Relaxed structures: amorphous Al61Si34Ti5 oxide

A learned potential made each cell by melting and quenching, and set its density. DFT then relaxed only the atoms.

A cell of the glass (Al18O51Si10Ti2), relaxed in r2SCAN:
81
Lattice="10.1309 0 0 0 10.1309 0 0 0 10.1309" pbc="T T T"
O 0.901 2.622 0.37
O 4.811 9.402 0.42
O 9.637 0.133 0.514
Al 7.752 5.075 0.458
Al 3.609 5.675 0.648
O 2.835 7.467 0.607
Ti 1.128 0.915 0.945
O 4.631 4.359 1.093
O 7.409 3.654 1.462
Al 8.008 10.036 1.51
O 8.097 6.267 1.662
O 0.494 6.949 1.661
O 4.38 1.368 1.843
Si 4.75 9.93 1.955
Al 4.755 3.042 2.153
Al 2.236 7.621 2.26
O 3.051 5.992 2.431
O 8.177 1.296 2.502
Si 9.153 7.128 2.453
O 6.259 9.647 2.518
O 8.517 8.649 2.564
O 1.586 1.069 2.65
Si 7.62 2.752 2.778
O 3.659 8.972 2.763
O 6.036 2.697 3.45
O 3.374 3.468 3.394
O 1.492 8.341 3.644
Si 3.166 5.088 3.797
Al 2.379 2.013 3.884
O 8.681 3.301 3.89
O 9.475 6.823 4.024
Al 7.133 9.075 4.022
Al 2.827 9.344 4.424
O 3.661 0.873 4.476
O 1.774 5.26 4.513
O 4.479 5.61 4.591
O 6.144 7.763 4.632
Al 5.293 1.643 4.843
Al 0.179 8.528 4.882
O 6.596 0.469 5.023
O 1.087 2.494 4.97
O 8.675 9.225 5.112
Si 9.668 3.055 5.156
Al 0.279 5.818 5.177
Si 5.02 6.937 5.39
O 3.598 7.89 5.532
O 1.333 9.846 5.459
O 9.637 4.469 5.887
Al 8.023 0.437 6.068
O 9.257 1.728 6.068
O 0.714 7.286 6.079
O 4.861 2.489 6.269
Al 0.951 1.054 6.561
Al 2.343 7.251 6.732
O 5.523 6.393 6.855
O 2.501 1.484 7.168
O 2.564 5.633 7.261
Si 3.952 2.057 7.552
O 7.542 0.237 7.701
O 0.129 0.188 7.995
O 2.544 8.456 7.995
O 0.919 3.711 8.142
Si 2.356 4.469 8.33
O 4.781 0.953 8.406
O 3.6 3.449 8.403
Si 5.796 6.685 8.441
O 5.646 8.348 8.47
Al 1.036 9.049 8.834
Al 6.12 10.057 8.789
Al 8.745 0.683 9.018
O 8.843 2.435 9.027
O 0.238 7.563 9.124
O 6.943 5.864 9.201
O 4.429 6.494 9.346
Si 10.074 3.356 9.399
Ti 3.749 8.417 9.473
O 2.092 5.203 9.841
O 9.516 4.825 9.995
O 7.29 0.164 10.076
Al 0.563 6.234 10.119
O 2.108 9.84 10.063

A cell of the glass (Al18O49Si10Ti), relaxed in r2SCAN:
78
Lattice="10.0098 0 0 0 10.0098 0 0 0 10.0098" pbc="T T T"
Al 6.212 2.124 0.065
O 2.237 2.195 0.211
Al 8.927 2.321 0.216
O 9.603 7.003 0.174
Si 5.462 7.563 0.303
O 7.01 7.843 0.498
O 2.558 4.917 0.699
Al 1.363 3.559 0.947
O 4.795 1.125 1.199
O 7.569 1.631 1.187
Al 8.408 7.314 1.353
O 4.71 8.139 1.629
O 9.947 2.615 1.877
Al 2.349 5.672 2.333
O 1.133 6.854 2.583
O 1.542 4.129 2.725
O 7.876 6.25 2.679
O 9.031 8.386 2.71
Si 4.875 1.523 2.791
Al 7.296 1.626 2.947
O 5.916 2.759 2.898
O 1.484 9.494 2.915
O 3.81 6.188 3.061
Si 4.553 7.572 3.146
Si 0.601 8.208 3.239
Si 0.392 3.146 3.403
O 5.956 0.422 3.492
O 3.475 1.465 3.509
Al 2.665 0.031 4.03
O 5.989 7.589 4.009
O 8.575 1.329 4.061
O 9.269 4.062 4.149
Ti 7.906 7.31 4.073
O 3.96 8.79 4.11
O 1.1 2.278 4.518
O 0.433 8.04 4.858
Al 5.716 9.234 4.868
O 7.534 9.193 5.151
O 8.456 6.192 5.404
Si 8.292 0.614 5.488
Si 9.372 4.875 5.543
O 2.124 0.222 5.737
O 3.699 5.441 5.759
Al 2.065 2.039 5.937
O 0.917 4.989 6.054
O 3.607 2.767 6.196
Al 1.027 8.87 6.28
O 7.441 1.618 6.423
O 9.565 0.147 6.458
Si 4.252 4.182 6.618
O 5.227 9.477 6.555
Al 2.361 5.948 6.815
O 5.825 4.014 6.942
O 8.818 4.062 6.915
O 2.452 7.792 6.959
Al 7.267 3.125 7.306
O 1.206 2.525 7.466
Al 0.398 4.135 7.889
O 3.371 4.748 8
O 0.2 8.391 8.006
Si 5.835 9.647 8.023
Al 9.029 9.721 8.137
O 7.379 9.351 8.232
O 0.99 5.83 8.263
Al 3.093 8.607 8.451
O 2.766 0.352 8.688
O 5.423 1.009 8.806
Al 1.349 1.464 8.88
O 4.89 8.499 8.947
O 7.546 2.8 9.051
Si 0.737 7.209 9.113
O 9.721 0.9 9.284
O 0.108 3.593 9.602
O 2.16 7.753 9.637
Al 3.993 4.754 9.664
Al 3.839 1.53 9.753
O 4.752 3.169 9.802
O 5.054 6.077 9.955

A cell of the glass (Al18O51Si10Ti2), relaxed in r2SCAN:
81
Lattice="10.1309 0 0 0 10.1309 0 0 0 10.1309" pbc="T T T"
O 7.908 9.555 0.011
Al 7.852 1.155 0.121
Al 4.593 6.671 0.053
O 8.767 7.238 0.253
O 3.697 8.225 0.51
O 1.231 2.119 0.843
Ti 10.042 5.99 0.944
O 9.404 4.192 1.278
Al 8.966 8.672 1.353
O 10.064 10.04 1.478
O 1.564 5.677 1.577
O 7.868 1.8 1.735
O 4.439 5.793 1.672
Si 1.13 0.869 1.95
O 6.803 4.562 1.99
O 2.568 0.148 2.082
Al 3.478 8.848 2.179
Al 8.127 3.5 2.305
O 6.407 7.229 2.266
O 9.917 7.426 2.379
Si 5.861 5.7 2.5
Al 2.87 5.706 2.682
O 7.699 9.346 2.721
O 2.757 7.51 3.053
O 4.97 9.336 3.155
Al 7.876 0.954 3.287
Si 6.426 8.496 3.261
O 0.764 1.417 3.44
O 3.144 4.296 3.62
Al 1.026 7.603 3.626
O 8.254 2.937 3.934
O 5.558 5.62 4.098
O 6.455 1.152 4.295
Al 4.82 0.614 4.505
O 1.245 6.114 4.532
O 0.805 9.067 4.471
O 3.633 1.878 4.629
Si 0.405 0.453 4.736
O 8.881 0.624 4.797
O 6.587 7.917 4.776
Si 3.247 3.406 4.937
Si 6.23 6.415 5.328
Al 7.973 2.093 5.447
O 1.593 3.685 5.688
Si 1.246 5.339 5.913
O 7.519 5.642 5.869
O 4.855 9.781 5.99
O 1.003 1.019 6.099
O 4.143 4.057 6.087
O 5.162 6.635 6.578
O 9.07 2.83 6.724
O 9.976 5.542 6.659
O 6.858 1.879 6.82
Al 0.699 2.514 6.86
O 2.339 5.755 7.05
Si 8.496 5.948 7.169
Al 4.984 8.364 7.15
Al 5.706 0.617 7.267
Al 4.29 5.128 7.452
O 8.304 7.416 7.701
O 4.402 1.494 8.01
O 3.543 8.33 8.039
O 6.304 9.236 7.967
Ti 7.679 3.09 8.134
O 5.503 3.969 8.314
O 8.088 4.808 8.276
O 1.309 2.68 8.506
Al 1.892 5.993 8.774
Si 4.979 2.603 9.042
O 3.63 5.679 9.087
Al 7.438 8.085 9.113
Si 2.667 8.679 9.324
O 8.905 2.348 9.394
O 0.579 5.024 9.437
O 1.482 7.573 9.393
O 2.242 0.058 9.452
O 6.476 1.994 9.462
O 6.066 7.077 9.499
Al 2.423 1.757 9.573
Al 0.218 3.326 9.98
O 3.814 2.683 10.129

A cell of the glass (Al18O49Si10Ti), relaxed in r2SCAN:
78
Lattice="10.0098 0 0 0 10.0098 0 0 0 10.0098" pbc="T T T"
O 2.21 8.641 0.048
Al 6.22 8.003 0.194
O 0.974 0.834 0.367
Al 9.296 7.153 0.4
O 3.561 1.776 0.451
Ti 1.272 4.454 0.508
Si 3.89 6.001 0.556
Al 9.426 1.525 0.718
O 5.082 5.026 0.747
O 7.618 7.205 0.72
Al 3.614 8.535 1.132
Al 6.365 4.003 1.207
Al 1.05 9.34 1.316
O 5.377 8.979 1.506
O 9.719 3.007 1.599
O 2.66 3.982 1.653
Si 3.564 2.637 1.821
O 0.328 7.74 1.779
O 9.296 0.104 1.873
O 3.525 6.741 2.08
O 5.223 2.845 2.15
O 7.55 4.283 2.428
O 0.105 5.273 2.388
O 2.543 9.348 2.421
Si 9.094 4.005 2.757
O 2.901 1.973 3.119
O 7.51 1.374 3.166
Al 0.515 6.749 3.2
Si 8.482 0.108 3.304
Al 5.761 9.035 3.253
Al 5.94 1.999 3.577
O 7.498 8.821 3.574
Al 3.137 0.394 3.725
O 4.952 0.51 3.792
Si 3.664 6.74 3.759
O 4.512 8.067 4.021
O 2.062 6.718 4.225
O 9.317 3.697 4.316
O 9.686 0.153 4.414
O 4.374 5.601 4.652
O 9.725 7.117 4.743
O 5.962 2.838 5.032
O 6.952 6.059 5.082
O 2.234 0.24 5.35
Al 8.111 7.256 5.474
Si 0.544 0.495 5.754
Si 5.548 5.792 5.821
Al 1.129 6.682 5.889
Al 9.782 3.555 5.964
O 0.481 2.018 6.189
O 7.385 8.731 6.28
Si 5.459 2.933 6.539
O 0.583 5.087 6.501
Al 3.435 0.632 6.768
O 4.017 2.25 6.772
O 5.423 4.543 6.835
O 5.323 7.088 6.8
O 4.82 9.626 6.863
O 9.988 9.545 6.957
Si 5.938 8.549 7.109
O 8.721 6.877 7.211
O 1.76 7.605 7.163
O 6.58 2.257 7.532
O 8.711 3.797 7.53
Al 8.602 8.625 7.784
Al 9.461 5.411 7.896
O 2.313 0.413 8.099
Al 1.412 8.787 8.4
Si 7.724 2.812 8.535
O 6.738 8.652 8.587
O 8.544 1.597 9.225
O 9.719 8.441 9.196
O 1.398 3.211 9.289
Al 2.189 1.62 9.406
O 9.831 5.637 9.597
O 7.14 3.703 9.71
O 2.489 5.715 9.856
O 4.539 7.381 9.912

A cell of the glass (Al18O49Si10Ti), relaxed in r2SCAN:
78
Lattice="10.0098 0 0 0 10.0098 0 0 0 10.0098" pbc="T T T"
O 1.169 5.507 0.056
Al 9.687 4.666 0.372
Al 4.814 5.037 0.371
Si 7.482 6.807 0.735
O 6.223 5.873 0.84
Ti 2.705 2.647 1.346
O 2.076 7.671 1.294
O 6.894 0.021 1.388
O 4.168 3.955 1.644
O 6.776 2.579 2.116
O 9.389 4.867 2.15
O 1.753 0.979 2.189
O 4.132 1.492 2.169
O 7.974 7.16 2.205
Si 7.404 1.137 2.484
O 8.983 1.257 2.52
O 1.325 3.369 2.495
O 4.312 7.032 2.528
Al 5.175 2.84 2.629
Si 2.763 7.375 2.732
Al 3.111 0.445 3.126
Al 0.472 1.818 3.053
Al 8.192 5.712 3.16
Al 0.803 4.84 3.463
O 1.926 6.264 3.567
O 2.794 8.762 3.637
O 6.547 5.368 3.781
Al 5.412 6.815 3.834
O 6.739 0.633 3.896
O 5.023 3.184 4.31
O 9.291 5.517 4.503
O 6.295 8.115 4.471
O 3.315 0.766 4.83
O 0.423 1.751 4.841
Si 5.587 4.533 4.938
O 4.408 5.694 4.889
O 1.617 4.255 4.986
Si 7.025 9.459 4.991
O 8.6 9.455 5.293
Al 2.888 9.109 5.534
Al 2.533 5.728 5.576
Al 9.848 0.422 5.974
Al 0.825 3.009 6.125
O 3.044 7.455 6.134
O 1.249 9.362 6.145
Si 9.418 5.587 6.166
O 6.376 4.43 6.287
O 0.816 6.436 6.322
Al 3.608 1.529 6.371
O 6.305 9.805 6.414
O 9.632 4.117 6.729
O 8.233 6.378 6.899
O 2.304 2.542 6.97
O 3.819 9.865 7.056
O 4.731 2.483 7.209
O 3.179 5.157 7.239
Al 1.043 7.956 7.225
O 9.75 1.586 7.314
Si 5.294 9.312 7.572
Al 6.108 3.451 7.688
Al 3.704 6.786 7.811
O 5.172 7.729 7.812
Al 3.439 3.547 8.067
O 9.675 8.371 8.131
O 7.48 2.691 8.238
Al 8.483 7.226 8.369
Si 8.871 2.057 8.642
O 2.181 7.584 8.564
O 5.825 0.01 8.945
O 5.037 4.162 8.909
O 8.451 0.628 9.377
O 2.718 2.908 9.647
O 9.61 3.083 9.669
O 3.689 6.215 9.731
O 7.429 8.123 9.686
O 8.564 6.007 9.752
Si 7.164 9.816 9.836
Si 2.159 6.737 9.975

A cell of the glass (Al18O51Si10Ti2), relaxed in r2SCAN:
81
Lattice="10.1309 0 0 0 10.1309 0 0 0 10.1309" pbc="T T T"
Al 3.537 1.693 0.191
Si 6.272 0.022 0.295
O 5.223 1.235 0.311
O 5.878 4.565 0.428
O 1.082 3.586 0.639
O 9.516 1.028 0.724
O 3.785 3.462 0.726
O 9.119 8.434 0.689
O 8.309 3.228 0.856
Si 8.813 6.902 1.111
O 3.412 7.651 1.204
O 7.079 0.363 1.772
O 2.557 1.661 1.8
Al 8.246 1.752 1.857
Al 2.212 3.476 1.938
O 10.039 6.245 1.911
Al 5.112 3.968 1.959
O 7.522 6.973 2.11
Si 3.732 8.375 2.627
O 5.028 9.315 2.562
O 6.147 2.539 2.669
O 2.489 9.415 2.839
Al 5.805 0.679 3.125
O 3.667 3.869 3.125
Si 2.672 0.828 3.171
O 6.062 5.011 3.166
O 0.898 3.69 3.289
Al 0.033 5.265 3.322
Si 7.207 6.147 3.447
O 8.633 2.273 3.581
O 8.378 4.935 3.729
Al 7.172 3.514 3.823
O 3.66 7.338 3.844
O 4.102 1.29 3.885
O 1.382 1.139 4.127
Al 0.149 2.559 4.476
Al 4.281 3.041 4.555
O 6.662 0.461 4.682
O 7.126 7.118 4.693
O 0.654 5.982 4.758
O 5.996 3.281 5.212
O 9.323 9.155 5.157
Al 0.813 9.925 5.315
Si 3.297 7.833 5.373
O 1.894 8.614 5.472
Al 8.237 0.405 5.718
Al 8.255 7.816 5.841
O 9.948 1.286 5.877
O 4.458 8.825 5.856
O 3.359 2.922 6.015
O 9.959 3.815 5.965
Al 5.778 9.811 6.067
Si 0.143 5.518 6.207
O 3.367 6.475 6.239
O 9.01 6.44 6.61
O 7.325 9.174 6.636
O 7.844 1.867 6.784
O 5.119 1.205 6.905
Al 6.299 2.646 6.868
O 2.376 0.651 7.059
Si 3.533 1.78 7.126
Al 9.478 2.577 7.238
O 1.244 5.588 7.413
Si 2.741 6.163 7.695
O 6.117 3.678 8.266
Al 1.394 0.471 8.516
O 0.518 1.996 8.502
O 2.757 7.625 8.504
O 3.611 2.429 8.629
O 8.882 3.615 8.595
O 3.677 5.237 8.562
O 0.024 9.573 8.737
Al 4.605 3.999 9.266
O 7.589 0.021 9.458
O 2.701 0.13 9.738
Ti 7.54 4.371 9.681
Ti 3.579 8.551 9.788
O 5.38 8.886 9.867
Si 9.118 9.787 9.945
Al 9.932 2.831 9.959
O 8.313 5.978 9.982
